Relaxed structures: P63/mmc Al5C3N(0001) on P63mc ZnO(11-20)

6 cells of Al5C3N(0001) on 2 of ZnO(11-20), with [1-100] along [1-100]; the film is strained by +4.4% and −2.7% in the plane and −0.3% along its normal. The learned potential PET-MAD placed the film on the substrate, for up to three pairs of terminations. DFT then relaxed up to 6 Å on each side of the interface, with the rest of the substrate held and the rest of the film rigid, and the same atoms of each slab alone.

The interface (60 Al, 36 C, 12 N, 56 O and 56 Zn atoms), relaxed in r2SCAN+rVV10:
220
Lattice="0 5.5981 0 -10.4037 0 0 0 0 56" pbc="T T F"
O -7.161 0.98 7.177
O -1.96 0.98 7.177
O -9.762 4.628 7.179
O -4.56 4.628 7.179
Zn -5.339 0.711 7.422
Zn -0.137 0.711 7.422
Zn -7.939 4.895 7.425
Zn -2.737 4.895 7.425
Zn -7.803 1.911 8.747
Zn -2.601 1.911 8.747
Zn -5.202 3.692 8.746
Zn 0 3.692 8.746
O -9.773 1.843 8.798
O -4.571 1.843 8.798
O -7.171 3.761 8.797
O -1.97 3.761 8.797
O -7.186 0.95 10.395
Zn -5.211 0.916 10.428
O -1.984 0.95 10.395
Zn -0.009 0.916 10.428
O -9.786 4.651 10.396
Zn -7.811 4.683 10.43
O -4.584 4.651 10.396
Zn -2.61 4.683 10.43
O -9.776 1.866 12.017
Zn -7.801 1.866 12.017
O -4.574 1.866 12.017
Zn -2.599 1.866 12.017
Zn -10.402 3.732 12.017
O -7.175 3.732 12.017
Zn -5.2 3.732 12.017
O -1.974 3.732 12.017
Zn -10.402 0.933 13.633
O -7.175 0.933 13.633
Zn -5.2 0.933 13.633
O -1.974 0.933 13.633
O -9.776 4.665 13.633
Zn -7.801 4.665 13.633
O -4.574 4.665 13.633
Zn -2.599 4.665 13.633
O -9.776 1.866 15.249
Zn -7.801 1.866 15.249
O -4.574 1.866 15.249
Zn -2.599 1.866 15.249
Zn -10.402 3.732 15.249
O -7.175 3.732 15.249
Zn -5.2 3.732 15.249
O -1.974 3.732 15.249
Zn -10.402 0.933 16.865
O -7.175 0.933 16.865
Zn -5.2 0.933 16.865
O -1.974 0.933 16.865
O -9.776 4.665 16.865
Zn -7.801 4.665 16.865
O -4.574 4.665 16.865
Zn -2.599 4.665 16.865
O -9.776 1.866 18.482
Zn -7.801 1.866 18.482
O -4.574 1.866 18.482
Zn -2.599 1.866 18.482
Zn -10.402 3.732 18.482
O -7.175 3.732 18.482
Zn -5.2 3.732 18.482
O -1.974 3.732 18.482
Zn -10.402 0.933 20.097
O -7.175 0.933 20.097
Zn -5.2 0.933 20.097
O -1.974 0.933 20.097
O -9.776 4.665 20.097
Zn -7.801 4.665 20.097
O -4.574 4.665 20.097
Zn -2.599 4.665 20.097
O -9.776 1.866 21.713
Zn -7.801 1.866 21.713
O -4.574 1.866 21.713
Zn -2.599 1.866 21.713
Zn -10.402 3.732 21.713
O -7.175 3.732 21.713
Zn -5.2 3.732 21.713
O -1.974 3.732 21.713
O -7.18 0.942 23.312
Zn -5.205 0.937 23.305
O -1.977 0.934 23.344
Zn -0.008 0.899 23.321
Zn -7.803 4.681 23.311
O -4.588 4.677 23.314
Zn -2.617 4.667 23.322
O -9.779 4.628 23.36
O -4.505 1.929 24.846
Zn -7.872 1.905 24.887
Zn -5.249 3.74 24.923
O -7.226 3.757 24.942
O -1.941 3.751 24.919
O -9.837 1.76 24.996
Zn -2.537 1.883 24.978
Zn -10.383 3.659 24.968
Zn -5.195 0.92 26.342
O -7.135 0.938 26.397
O -4.471 4.73 26.425
Zn -2.497 4.72 26.517
Zn -7.955 4.761 26.518
Zn -10.343 0.795 26.686
O -1.95 1.019 26.702
O -9.913 4.461 26.725
O -4.893 1.971 27.983
Zn -7.27 2.056 27.988
O -7.027 4.003 27.992
O -9.284 1.685 28.061
O -2.178 3.714 28.141
Zn -5.058 4.101 28.143
Zn -2.914 1.869 28.188
Zn -0.151 3.226 28.223
Al -5.128 1.398 29.759
Al -3.041 4.132 29.838
Al -7.002 4.175 29.817
Al -8.821 1.352 29.873
C -5.024 4.995 30.039
C -6.945 2.196 30.187
C -3.35 2.223 30.312
Al -1.615 1.369 30.442
C -10.392 2.376 30.448
C -8.591 5.111 30.421
Al -10.287 4.29 30.549
C -1.582 5.111 30.569
Al -5.057 5.059 32.037
Al -6.891 2.278 32.119
Al -3.461 2.299 32.239
Al -8.429 5.157 32.298
Al -10.265 2.28 32.362
Al -1.715 5.064 32.43
C -5.115 1.309 33.173
C -6.808 4.125 33.199
C -8.558 1.345 33.288
C -1.651 1.323 33.3
C -10.307 4.109 33.31
C -3.426 4.114 33.253
Al -6.766 0.387 34.228
Al -3.45 0.368 34.245
Al -5.141 3.203 34.215
Al -10.283 0.334 34.263
Al -1.652 3.11 34.269
Al -8.552 3.168 34.253
C -10.31 0.389 36.162
C -6.842 0.389 36.162
C -3.374 0.389 36.162
C -8.576 3.188 36.162
C -5.108 3.188 36.162
C -1.64 3.188 36.162
Al -8.577 1.264 36.447
Al -5.109 1.264 36.447
Al -1.641 1.264 36.447
Al -10.311 4.063 36.447
Al -6.843 4.063 36.447
Al -3.375 4.063 36.447
Al -10.313 0.381 38.427
Al -6.845 0.381 38.427
Al -3.377 0.381 38.427
N -8.579 1.26 38.427
N -5.111 1.26 38.427
N -1.643 1.26 38.427
Al -8.579 3.18 38.427
Al -5.111 3.18 38.427
Al -1.643 3.18 38.427
N -10.313 4.059 38.427
N -6.845 4.059 38.427
N -3.377 4.059 38.427
Al -8.58 1.26 40.407
Al -5.112 1.26 40.407
Al -1.644 1.26 40.407
Al -10.314 4.06 40.407
Al -6.846 4.06 40.407
Al -3.378 4.06 40.407
C -10.313 0.386 40.692
C -6.845 0.386 40.692
C -3.377 0.386 40.692
C -8.579 3.185 40.692
C -5.111 3.185 40.692
C -1.643 3.185 40.692
Al -10.313 0.351 42.61
Al -6.846 0.351 42.61
Al -3.377 0.351 42.61
Al -8.579 3.15 42.61
Al -5.112 3.15 42.61
Al -1.644 3.15 42.61
C -8.58 1.31 43.602
C -5.112 1.31 43.602
C -1.644 1.31 43.602
C -10.314 4.109 43.602
C -6.846 4.109 43.602
C -3.378 4.109 43.602
Al -10.313 2.276 44.591
Al -6.845 2.276 44.591
Al -3.377 2.276 44.591
Al -8.579 5.075 44.591
Al -5.111 5.075 44.591
Al -1.643 5.075 44.591
C -10.311 2.252 46.504
C -6.843 2.252 46.504
C -3.376 2.252 46.504
C -8.577 5.051 46.504
C -5.109 5.051 46.504
C -1.641 5.051 46.504
Al -8.578 1.378 46.818
Al -5.111 1.378 46.818
Al -1.643 1.378 46.818
Al -10.312 4.177 46.818
Al -6.844 4.177 46.818
Al -3.377 4.177 46.818
Al -10.314 2.268 48.697
Al -6.846 2.268 48.697
Al -3.378 2.268 48.697
Al -8.58 5.067 48.697
Al -5.112 5.067 48.697
Al -1.644 5.067 48.697
N -8.579 1.38 48.837
N -5.111 1.38 48.837
N -1.643 1.38 48.837
N -10.313 4.179 48.837
N -6.845 4.179 48.837
N -3.377 4.179 48.837

The strained slab of P63/mmc Al5C3N(0001) alone (60 Al, 36 C and 12 N atoms), relaxed in r2SCAN+rVV10:
108
Lattice="0 5.5981 0 -10.4037 0 0 0 0 32" pbc="T T F"
Al -8.588 1.374 6.636
Al -5.119 1.375 6.636
Al -1.652 1.374 6.636
Al -10.321 4.173 6.636
Al -6.854 4.173 6.636
Al -3.386 4.174 6.636
C -10.322 2.254 6.852
C -6.854 2.254 6.852
C -3.385 2.255 6.852
C -8.587 5.053 6.852
C -5.12 5.054 6.852
C -1.652 5.053 6.852
Al -10.321 2.291 8.789
Al -6.853 2.291 8.789
Al -3.385 2.291 8.789
Al -8.587 5.09 8.789
Al -5.119 5.09 8.789
Al -1.651 5.09 8.789
C -8.587 1.327 9.79
C -5.119 1.327 9.79
C -1.652 1.327 9.79
C -10.321 4.125 9.79
C -6.853 4.126 9.79
C -3.385 4.126 9.79
Al -10.321 0.362 10.783
Al -6.853 0.362 10.783
Al -3.385 0.362 10.783
Al -8.586 3.161 10.783
Al -5.119 3.161 10.783
Al -1.651 3.161 10.783
C -10.319 0.388 12.698
C -6.851 0.388 12.698
C -3.383 0.388 12.698
C -8.585 3.187 12.698
C -5.117 3.187 12.698
C -1.649 3.187 12.698
Al -8.586 1.263 12.983
Al -5.118 1.263 12.983
Al -1.65 1.263 12.983
Al -10.32 4.062 12.983
Al -6.852 4.062 12.983
Al -3.384 4.062 12.983
Al -10.322 0.379 14.963
Al -6.854 0.379 14.963
Al -3.387 0.379 14.963
N -8.588 1.258 14.963
N -5.12 1.258 14.963
N -1.653 1.258 14.963
Al -8.588 3.178 14.963
Al -5.12 3.178 14.963
Al -1.653 3.178 14.963
N -10.322 4.057 14.963
N -6.855 4.057 14.963
N -3.387 4.057 14.963
Al -8.589 1.259 16.942
Al -5.121 1.259 16.942
Al -1.653 1.259 16.942
Al -10.323 4.058 16.942
Al -6.855 4.058 16.942
Al -3.387 4.058 16.942
C -10.322 0.384 17.228
C -6.854 0.384 17.228
C -3.387 0.384 17.228
C -8.588 3.183 17.228
C -5.12 3.183 17.228
C -1.653 3.183 17.228
Al -10.323 0.349 19.146
Al -6.855 0.349 19.146
Al -3.387 0.349 19.146
Al -8.589 3.148 19.146
Al -5.121 3.148 19.146
Al -1.653 3.148 19.146
C -8.589 1.309 20.138
C -5.122 1.309 20.138
C -1.654 1.309 20.138
C -10.323 4.108 20.138
C -6.855 4.108 20.138
C -3.388 4.108 20.138
Al -10.322 2.274 21.127
Al -6.855 2.274 21.127
Al -3.387 2.274 21.127
Al -8.588 5.073 21.127
Al -5.12 5.073 21.127
Al -1.653 5.073 21.127
C -10.32 2.25 23.04
C -6.853 2.25 23.04
C -3.385 2.25 23.04
C -8.586 5.049 23.04
C -5.119 5.049 23.04
C -1.651 5.049 23.04
Al -8.588 1.377 23.354
Al -5.12 1.377 23.354
Al -1.652 1.377 23.354
Al -10.322 4.176 23.354
Al -6.854 4.176 23.354
Al -3.386 4.176 23.354
Al -10.323 2.267 25.233
Al -6.855 2.267 25.233
Al -3.388 2.267 25.233
Al -8.589 5.065 25.233
Al -5.121 5.065 25.233
Al -1.653 5.065 25.233
N -8.588 1.379 25.372
N -5.12 1.379 25.372
N -1.653 1.379 25.372
N -10.322 4.178 25.372
N -6.854 4.178 25.372
N -3.387 4.178 25.372

The interface (60 Al, 36 C, 12 N, 56 O and 56 Zn atoms), relaxed in r2SCAN+rVV10:
220
Lattice="0 5.5981 0 -10.4037 0 0 0 0 56" pbc="T T F"
O -7.161 0.98 7.105
O -1.96 0.98 7.105
O -9.762 4.628 7.108
O -4.56 4.628 7.108
Zn -5.339 0.711 7.351
Zn -0.137 0.711 7.351
Zn -7.939 4.895 7.353
Zn -2.737 4.895 7.353
O -9.773 1.843 8.727
O -4.571 1.843 8.727
Zn -7.803 1.911 8.676
Zn -2.601 1.911 8.676
Zn -5.202 3.692 8.674
Zn 0 3.692 8.674
O -7.171 3.761 8.726
O -1.97 3.761 8.726
O -7.186 0.95 10.323
O -1.984 0.95 10.323
O -9.786 4.651 10.324
O -4.584 4.651 10.324
Zn -5.211 0.916 10.357
Zn -0.009 0.916 10.357
Zn -7.811 4.683 10.358
Zn -2.61 4.683 10.358
O -9.776 1.866 11.946
Zn -7.801 1.866 11.946
O -4.574 1.866 11.946
Zn -2.599 1.866 11.946
Zn -10.402 3.732 11.946
O -7.175 3.732 11.946
Zn -5.2 3.732 11.946
O -1.974 3.732 11.946
Zn -10.402 0.933 13.562
O -7.175 0.933 13.562
Zn -5.2 0.933 13.562
O -1.974 0.933 13.562
O -9.776 4.665 13.562
Zn -7.801 4.665 13.562
O -4.574 4.665 13.562
Zn -2.599 4.665 13.562
O -9.776 1.866 15.178
Zn -7.801 1.866 15.178
O -4.574 1.866 15.178
Zn -2.599 1.866 15.178
Zn -10.402 3.732 15.178
O -7.175 3.732 15.178
Zn -5.2 3.732 15.178
O -1.974 3.732 15.178
Zn -10.402 0.933 16.794
O -7.175 0.933 16.794
Zn -5.2 0.933 16.794
O -1.974 0.933 16.794
O -9.776 4.665 16.794
Zn -7.801 4.665 16.794
O -4.574 4.665 16.794
Zn -2.599 4.665 16.794
O -9.776 1.866 18.41
Zn -7.801 1.866 18.41
O -4.574 1.866 18.41
Zn -2.599 1.866 18.41
Zn -10.402 3.732 18.41
O -7.175 3.732 18.41
Zn -5.2 3.732 18.41
O -1.974 3.732 18.41
Zn -10.402 0.933 20.026
O -7.175 0.933 20.026
Zn -5.2 0.933 20.026
O -1.974 0.933 20.026
O -9.776 4.665 20.026
Zn -7.801 4.665 20.026
O -4.574 4.665 20.026
Zn -2.599 4.665 20.026
O -9.776 1.866 21.642
Zn -7.801 1.866 21.642
O -4.574 1.866 21.642
Zn -2.599 1.866 21.642
Zn -10.402 3.732 21.642
O -7.175 3.732 21.642
Zn -5.2 3.732 21.642
O -1.974 3.732 21.642
O -7.177 0.945 23.244
Zn -0.008 0.906 23.25
Zn -2.629 4.675 23.233
Zn -5.201 0.947 23.251
O -1.978 0.932 23.264
O -9.758 4.646 23.26
Zn -7.783 4.675 23.256
O -4.603 4.675 23.259
Zn -7.884 1.905 24.808
O -4.509 1.897 24.831
O -1.966 3.738 24.8
Zn -0.009 3.68 24.837
O -9.849 1.783 24.929
Zn -2.526 1.867 24.914
O -7.197 3.747 24.893
Zn -5.222 3.721 24.867
O -7.12 0.947 26.317
Zn -5.176 0.902 26.344
O -4.518 4.673 26.449
O -9.823 4.526 26.521
Zn -2.526 4.662 26.458
Zn -7.887 4.766 26.467
Zn -0.017 0.791 26.591
O -2.02 0.945 26.613
O -1.919 3.525 27.84
Zn -7.345 2.056 27.88
Zn -0.062 3.239 27.894
O -9.325 1.658 28.009
O -5.021 1.912 28.064
Zn -2.983 1.974 28.065
O -7.149 4.024 28.094
Zn -5.182 4.054 28.133
Al -9.052 1.283 29.824
Al -5.267 1.345 29.875
Al -7.298 4.079 29.944
N -5.195 4.978 29.949
N -7.179 2.082 29.989
N -8.983 5.008 30.117
N -3.482 2.223 30.153
N -0.232 2.286 30.246
N -1.859 5.088 30.301
Al -3.467 4.144 30.393
Al -1.831 1.335 30.52
Al -0.235 4.165 30.488
Al -7.13 2.153 31.985
Al -5.401 5.003 32.026
Al -8.803 5.071 32.114
Al -3.668 2.184 32.203
Al -0.087 2.221 32.259
C -7.103 4.099 32.333
Al -1.895 5.034 32.329
C -5.387 1.31 32.401
C -8.807 1.343 32.535
C -3.656 4.13 32.465
C -0.141 4.161 32.533
C -1.888 1.374 32.555
Al -5.412 1.278 34.339
Al -7.103 4.063 34.294
Al -8.798 1.297 34.413
Al -1.893 1.337 34.447
Al -3.678 4.103 34.392
Al -0.124 4.118 34.427
C -7.098 2.27 35.385
C -3.631 2.27 35.385
C -0.163 2.27 35.385
C -8.832 5.069 35.385
C -5.365 5.069 35.385
C -1.897 5.069 35.385
Al -7.098 0.43 36.377
Al -3.63 0.43 36.377
Al -0.162 0.43 36.377
Al -8.832 3.229 36.377
Al -5.364 3.229 36.377
Al -1.896 3.229 36.377
C -7.096 0.397 38.294
C -3.628 0.397 38.294
C -0.161 0.397 38.294
C -8.83 3.196 38.294
C -5.362 3.196 38.294
C -1.895 3.196 38.294
Al -7.096 2.321 38.58
Al -3.628 2.321 38.58
Al -0.161 2.321 38.58
Al -8.83 5.12 38.58
Al -5.362 5.12 38.58
Al -1.895 5.12 38.58
Al -7.093 0.405 40.56
Al -3.626 0.405 40.56
Al -0.158 0.405 40.56
N -7.093 2.326 40.56
N -3.625 2.326 40.56
N -0.157 2.326 40.56
Al -8.828 3.204 40.56
Al -5.36 3.204 40.56
Al -1.892 3.204 40.56
N -8.827 5.125 40.56
N -5.359 5.125 40.56
N -1.891 5.125 40.56
Al -7.094 2.325 42.54
Al -3.626 2.325 42.54
Al -0.158 2.325 42.54
Al -8.828 5.124 42.54
Al -5.36 5.124 42.54
Al -1.892 5.124 42.54
C -7.093 0.402 42.825
C -3.625 0.402 42.825
C -0.158 0.402 42.825
C -8.827 3.201 42.825
C -5.359 3.201 42.825
C -1.892 3.201 42.825
Al -7.094 0.42 44.74
Al -3.626 0.42 44.74
Al -0.158 0.42 44.74
Al -8.828 3.219 44.74
Al -5.36 3.219 44.74
Al -1.892 3.219 44.74
C -7.094 2.255 45.724
C -3.626 2.255 45.724
C -0.158 2.255 45.724
C -8.828 5.054 45.724
C -5.36 5.054 45.724
C -1.892 5.054 45.724
Al -8.823 1.29 46.727
Al -5.355 1.29 46.727
Al -1.887 1.29 46.727
Al -7.089 4.089 46.727
Al -3.621 4.089 46.727
Al -0.153 4.089 46.727
C -8.826 1.319 48.67
C -5.359 1.319 48.67
C -1.891 1.319 48.67
C -7.093 4.119 48.67
C -3.625 4.119 48.67
C -0.157 4.119 48.67
Al -7.093 2.198 48.9
Al -3.625 2.198 48.9
Al -0.157 2.198 48.9
Al -8.827 4.997 48.9
Al -5.359 4.997 48.9
Al -1.891 4.997 48.9

The strained slab of P63/mmc Al5C3N(0001) alone (60 Al, 36 C and 12 N atoms), relaxed in r2SCAN+rVV10:
108
Lattice="0 5.5981 0 -10.4037 0 0 0 0 32" pbc="T T F"
N -7.104 2.212 6.63
N -3.636 2.213 6.63
N -0.169 2.212 6.63
N -8.838 5.012 6.63
N -5.37 5.012 6.63
N -1.902 5.011 6.63
Al -8.838 1.326 6.768
Al -5.37 1.327 6.768
Al -1.903 1.326 6.768
Al -7.104 4.125 6.768
Al -3.636 4.126 6.768
Al -0.168 4.125 6.768
Al -7.104 2.217 8.642
Al -3.636 2.217 8.642
Al -0.169 2.217 8.642
Al -8.838 5.016 8.642
Al -5.37 5.016 8.642
Al -1.902 5.016 8.642
C -8.838 1.344 8.95
C -5.37 1.344 8.95
C -1.903 1.344 8.95
C -7.104 4.143 8.95
C -3.636 4.143 8.95
C -0.169 4.143 8.95
Al -8.839 1.318 10.863
Al -5.371 1.318 10.863
Al -1.903 1.318 10.863
Al -7.105 4.117 10.863
Al -3.637 4.117 10.863
Al -0.169 4.117 10.863
C -7.106 2.286 11.859
C -3.638 2.286 11.859
C -0.171 2.286 11.859
C -8.84 5.085 11.859
C -5.372 5.085 11.859
C -1.905 5.085 11.859
Al -7.106 0.446 12.851
Al -3.638 0.446 12.851
Al -0.17 0.446 12.851
Al -8.839 3.245 12.851
Al -5.372 3.245 12.851
Al -1.904 3.245 12.851
C -7.104 0.413 14.768
C -3.636 0.413 14.768
C -0.168 0.413 14.768
C -8.838 3.212 14.768
C -5.37 3.212 14.768
C -1.902 3.212 14.768
Al -7.104 2.337 15.055
Al -3.636 2.337 15.055
Al -0.168 2.337 15.055
Al -8.838 5.136 15.055
Al -5.37 5.136 15.055
Al -1.902 5.136 15.055
Al -7.101 0.422 17.035
Al -3.633 0.422 17.035
Al -0.166 0.422 17.035
N -7.101 2.342 17.035
N -3.633 2.342 17.035
N -0.165 2.342 17.035
Al -8.835 3.221 17.035
Al -5.367 3.221 17.035
Al -1.9 3.221 17.035
N -8.835 5.141 17.035
N -5.367 5.141 17.035
N -1.899 5.141 17.035
Al -7.101 2.341 19.015
Al -3.634 2.341 19.015
Al -0.166 2.341 19.015
Al -8.835 5.14 19.015
Al -5.367 5.14 19.015
Al -1.9 5.14 19.015
C -7.101 0.418 19.3
C -3.633 0.418 19.3
C -0.165 0.418 19.3
C -8.835 3.217 19.3
C -5.367 3.217 19.3
C -1.899 3.217 19.3
Al -7.102 0.436 21.215
Al -3.634 0.436 21.215
Al -0.166 0.436 21.215
Al -8.836 3.235 21.215
Al -5.368 3.235 21.215
Al -1.9 3.235 21.215
C -7.102 2.271 22.198
C -3.634 2.271 22.198
C -0.166 2.271 22.198
C -8.836 5.07 22.198
C -5.368 5.07 22.198
C -1.9 5.07 22.198
Al -8.831 1.306 23.202
Al -5.363 1.306 23.202
Al -1.895 1.306 23.202
Al -7.097 4.105 23.202
Al -3.629 4.105 23.202
Al -0.161 4.105 23.202
C -8.834 1.336 25.145
C -5.366 1.336 25.145
C -1.898 1.336 25.145
C -7.1 4.135 25.145
C -3.632 4.135 25.145
C -0.165 4.135 25.145
Al -7.101 2.214 25.374
Al -3.633 2.214 25.374
Al -0.165 2.214 25.374
Al -8.835 5.013 25.374
Al -5.367 5.013 25.374
Al -1.899 5.013 25.374
